Relaxed surfaces of Cu7Ge2 (P-62m)

Miller indices refer to the conventional cell with roughly a = 7.0 Å, c = 2.6 Å. A slab's termination, or an adsorbate's site, needn't be the most stable one. Unless it was free, the lattice is the bulk crystal's, which may come from another functional.

A (10-10) slab (21 Cu and 6 Ge atoms), relaxed in PBEsol:
27
Lattice="2.6338 0 0 0 6.9815 0 0 0 30.5446" pbc="T T F"
Ge 1.317 6.949 7.04
Cu 0 4.736 7.217
Cu 1.317 2.446 7.461
Cu 0 0.949 9.172
Cu 1.317 5.644 9.218
Cu 0 3.481 9.257
Cu 1.317 2.423 11.046
Ge 1.317 0.005 11.239
Cu 0 4.747 11.383
Cu 0 1.25 13.111
Ge 1.317 3.497 13.253
Cu 1.317 5.936 13.451
Cu 0 0.012 15.272
Cu 1.317 2.117 15.272
Cu 0 4.502 15.272
Cu 1.317 5.936 17.094
Ge 1.317 3.497 17.292
Cu 0 1.25 17.434
Cu 0 4.747 19.161
Ge 1.317 0.005 19.305
Cu 1.317 2.423 19.498
Cu 0 3.481 21.288
Cu 1.317 5.644 21.326
Cu 0 0.949 21.373
Cu 1.317 2.446 23.084
Cu 0 4.736 23.327
Ge 1.317 6.949 23.505

A (10-11) slab (70 Cu and 20 Ge atoms), relaxed in PBEsol with the first 32 atoms held:
90
Lattice="7.4618 0 0 0.9296 12.3409 0 0 0 26.2131" pbc="T T F"
Ge 2.324 5.18 11.094
Ge 6.52 11.35 11.094
Cu 4.296 1.082 11.17
Cu 1.03 7.252 11.17
Cu 6.992 1.16 11.553
Cu 3.726 7.33 11.553
Cu 1.338 3.093 11.899
Cu 5.534 9.264 11.899
Cu 3.954 3.501 12.245
Cu 8.149 9.672 12.245
Cu 5.534 5.686 12.628
Cu 2.268 11.857 12.628
Ge 6.52 3.451 12.704
Ge 3.254 9.621 12.704
Cu 2.789 1.476 13.107
Cu 0.688 5.446 13.107
Cu 6.985 7.647 13.107
Cu 4.883 11.617 13.107
Ge 3.254 5.672 13.509
Ge 7.449 11.842 13.509
Cu 5.226 1.574 13.585
Cu 1.96 7.744 13.585
Cu 0.459 1.652 13.968
Cu 4.655 7.822 13.968
Cu 2.268 3.585 14.314
Cu 6.463 9.756 14.314
Cu 4.883 3.993 14.66
Cu 1.617 10.164 14.66
Cu 2.268 0.008 15.043
Cu 6.463 6.178 15.043
Ge 7.449 3.943 15.119
Ge 4.183 10.113 15.119
Cu 3.729 8.498 7.52
Ge 1.336 8.675 7.571
Ge 4.713 2.487 7.706
Cu 2.252 2.583 7.821
Cu 6.349 8.741 7.75
Cu 3.731 4.698 8.07
Cu 7.856 10.877 8.093
Ge 5.419 10.916 8.184
Ge 1.289 4.749 8.293
Cu 2.965 10.743 8.411
Cu 0.93 0.576 8.475
Cu 6.266 4.53 8.452
Cu 5.145 6.729 8.459
Cu 3.396 0.619 8.78
Cu 7.599 6.817 8.772
Cu 5.983 0.647 9.13
Cu 2.713 6.768 9.119
Cu 0.45 2.734 9.529
Cu 4.717 8.925 9.632
Cu 3.082 3.021 10.018
Cu 7.278 9.184 9.984
Ge 2.31 9.057 10.132
Ge 5.588 2.894 10.187
Cu 4.637 5.182 10.313
Cu 1.367 11.354 10.312
Cu 1.864 0.997 10.736
Cu 7.281 4.972 10.733
Cu 4.007 11.148 10.728
Cu 6.078 7.154 10.755
Cu 3.711 1.95 15.458
Cu 1.561 5.909 15.48
Cu 7.897 8.14 15.479
Cu 5.771 12.065 15.484
Cu 6.151 2.032 15.899
Cu 2.876 8.205 15.903
Ge 0.975 12.288 16.041
Ge 4.252 6.151 16.066
Cu 1.354 2.099 16.219
Cu 5.544 8.284 16.197
Cu 3.024 4.082 16.569
Cu 7.26 10.278 16.704
Cu 5.883 4.52 17.092
Cu 2.616 10.698 17.094
Cu 3.152 0.494 17.436
Cu 7.323 6.653 17.435
Cu 1.299 8.656 17.738
Cu 5.784 0.326 17.768
Cu 4.592 2.475 17.758
Cu 2.478 6.514 17.79
Ge 5.127 10.733 17.928
Ge 0.954 4.584 18.007
Cu 7.079 2.548 18.132
Cu 3.791 8.691 18.132
Cu 2.246 2.613 18.442
Cu 6.357 8.699 18.408
Ge 0.902 0.518 18.501
Cu 3.869 4.605 18.724
Ge 5.082 6.655 18.662

A (11-21) slab (35 Cu and 10 Ge atoms), relaxed in PBEsol with the first 13 atoms held:
45
Lattice="7.4618 0 0 -2.3364 7.0866 0 0 0 23.6011" pbc="T T F"
Cu 4.24 5.862 10.005
Cu 2.789 3.856 10.224
Ge 6.52 2.137 11.275
Ge -0.012 6.861 11.275
Cu 4.89 0.124 11.576
Cu -1.414 4.683 11.576
Cu 1.624 2.246 11.723
Cu 4.24 2.747 11.91
Cu 1.281 4.887 11.91
Cu 0.044 0.061 12.108
Cu 3.719 5.141 12.326
Ge 3.254 1.06 13.377
Ge -0.012 3.422 13.377
Ge 5.587 4.228 6.916
Ge 2.266 6.63 6.916
Cu 4.25 2.158 7.536
Cu 0.718 4.712 7.536
Cu 4.804 6.642 7.616
Cu 2.468 0.27 7.828
Cu -0.516 2.429 7.828
Cu 3.33 4.605 7.867
Cu 1.914 2.647 8.177
Ge 5.593 0.817 9.064
Ge -0.975 5.568 9.064
Cu 5.139 3.458 9.522
Cu 1.674 5.964 9.522
Cu 0.706 0.976 9.588
Cu 3.356 1.48 9.862
Cu 0.355 3.651 9.862
Cu 5.744 1.346 13.609
Cu -0.52 5.877 13.609
Cu 2.513 3.474 13.723
Cu 5.08 3.85 14.025
Cu 2.066 6.03 14.025
Cu 0.926 1.281 14.085
Cu 4.563 6.31 14.323
Cu 2.715 0.13 15.636
Cu -0.726 2.619 15.636
Cu 3.401 4.703 15.747
Cu 5.352 0.25 15.905
Ge 4.258 2.374 15.923
Ge 0.921 4.787 15.923
Cu -1.438 5.162 15.905
Cu 1.829 2.529 16.036
Cu 0.324 0.448 16.251

A (30-32) slab (70 Cu and 20 Ge atoms), relaxed in PBEsol with the first 36 atoms held:
90
Lattice="6.9815 0 0 0 14.4449 0 0 0 24.2694" pbc="T T F"
Cu 5.737 6.127 10.404
Cu 4.545 8.576 10.377
Cu 4.874 3.602 10.481
Ge 0 8.417 10.481
Cu 3.491 10.824 10.481
Cu 5.98 10.824 10.481
Ge 0 13.232 10.481
Cu 5.737 1.076 10.558
Cu 4.545 13.073 10.585
Cu 1.054 2.073 11.48
Cu 2.246 14.07 11.506
Ge 3.491 1.915 11.583
Cu 0 4.322 11.583
Cu 2.49 4.322 11.583
Ge 3.491 6.729 11.583
Cu 1.383 11.544 11.583
Cu 1.054 6.571 11.687
Cu 2.246 9.019 11.66
Cu 5.737 7.568 12.609
Cu 4.545 10.016 12.582
Ge 0 0.227 12.686
Cu 4.874 5.042 12.686
Ge 0 9.857 12.686
Cu 3.491 12.265 12.686
Cu 5.98 12.265 12.686
Cu 4.545 0.068 12.79
Cu 5.737 2.517 12.763
Cu 2.246 1.066 13.711
Cu 1.054 3.514 13.684
Ge 3.491 3.355 13.788
Cu 0 5.763 13.788
Cu 2.49 5.763 13.788
Ge 3.491 8.17 13.788
Cu 1.383 12.985 13.788
Cu 1.054 8.011 13.892
Cu 2.246 10.46 13.865
Ge 3.378 3.862 6.967
Ge 3.475 13.475 7.012
Cu 2.442 1.527 7.359
Cu 6.965 1.572 7.446
Cu 1.021 3.827 7.447
Cu 2.242 11.332 7.431
Cu 1.077 13.747 7.36
Cu 2.184 6.125 7.461
Cu 1.371 8.707 7.512
Ge 6.848 6.861 7.751
Ge 6.889 11.659 7.886
Cu 5.688 4.722 8.195
Cu 4.788 2.342 8.271
Cu 4.528 7.198 8.278
Cu 5.992 9.356 8.372
Cu 3.51 9.475 8.36
Cu 4.551 11.7 8.383
Cu 5.73 14.036 8.354
Ge 3.567 0.454 9.263
Ge 3.498 5.227 9.303
Cu 1.088 0.683 9.4
Cu 6.953 2.956 9.448
Cu 1.312 10.212 9.438
Cu 2.264 12.715 9.449
Cu 2.481 2.946 9.464
Cu 0.965 5.261 9.504
Cu 2.265 7.594 9.53
Cu 5.755 8.992 14.74
Cu 5.755 3.872 14.82
Cu 4.803 6.374 14.831
Cu 4.456 11.326 14.765
Cu 3.462 13.631 14.821
Cu 5.972 13.641 14.805
Cu 4.578 1.459 14.869
Ge 0.076 1.688 15.007
Ge 0.007 11.359 14.966
Cu 2.239 2.551 15.915
Cu 1.06 4.887 15.887
Cu 0.019 7.112 15.91
Cu 2.501 7.231 15.898
Cu 1.038 9.389 15.992
Cu 1.298 14.245 15.998
Cu 2.197 11.865 16.074
Ge 3.398 4.928 16.384
Ge 3.357 9.726 16.519
Cu 3.474 0.57 16.824
Cu 5.733 5.254 16.838
Cu 4.862 7.88 16.757
Cu 5.675 10.462 16.808
Cu 4.512 12.76 16.822
Cu 5.933 0.615 16.91
Cu 4.568 2.84 16.91
Ge 6.966 3.112 17.257
Ge 6.869 12.725 17.302
